Relaxed structures: Fm-3m Ag(110) on P63/mmc MnBi(10-10)

2 cells of Ag(110) on 1 of MnBi(10-10), with [001] along [1-210]; the film is strained by +4.8% and +3.9% in the plane and −2.7% along its normal. The learned potential PET-MAD placed the film on the substrate, for up to three pairs of terminations. DFT then relaxed up to 6 Å on each side of the interface, with the rest of the substrate held and the rest of the film rigid, and the same atoms of each slab alone.

The interface (Ag16Bi8Mn8), relaxed in r2SCAN+rVV10:
32
Lattice="4.28 0 0 0 5.9977 0 0 0 38.4" pbc="T T F"
Bi 0 1.499 6.793
Mn 2.14 0 8.028
Mn 2.14 2.999 8.028
Bi 0 4.498 9.264
Bi 2.14 1.499 10.499
Mn 0 0 11.735
Mn 0 2.999 11.735
Bi 2.14 4.498 12.971
Bi 0 1.499 14.206
Mn 2.14 5.987 15.449
Mn 2.14 3.001 15.472
Bi 0 4.512 16.727
Bi 2.141 1.469 17.948
Mn 0.001 2.932 19.181
Mn 0.001 0.078 19.285
Bi 2.141 4.436 20.213
Ag 0.002 1.679 21.694
Ag 0.002 4.778 22.067
Ag 2.143 0.249 23.214
Ag 2.143 3.175 23.19
Ag 0.003 1.692 24.57
Ag 0.004 4.681 24.747
Ag 2.144 0.217 26.036
Ag 2.144 3.149 26.026
Ag 0.005 1.684 27.459
Ag 0.005 4.683 27.459
Ag 2.145 0.189 28.823
Ag 2.145 3.188 28.823
Ag 0.003 1.684 30.322
Ag 0.003 4.683 30.322
Ag 2.141 0.183 31.54
Ag 2.141 3.182 31.54

The strained slab of Fm-3m Ag(110) alone (Ag16), relaxed in r2SCAN+rVV10:
16
Lattice="4.28 0 0 0 5.9977 0 0 0 23.04" pbc="T T F"
Ag 0.003 1.696 6.73
Ag 0.003 4.694 6.73
Ag 2.144 0.196 7.938
Ag 2.144 3.195 7.938
Ag 0.004 1.694 9.454
Ag 0.004 4.693 9.454
Ag 2.145 0.193 10.801
Ag 2.145 3.192 10.801
Ag 0.005 1.692 12.229
Ag 0.005 4.691 12.229
Ag 2.146 0.197 13.593
Ag 2.146 3.195 13.593
Ag 0.004 1.692 15.092
Ag 0.004 4.691 15.092
Ag 2.141 0.191 16.31
Ag 2.141 3.19 16.31
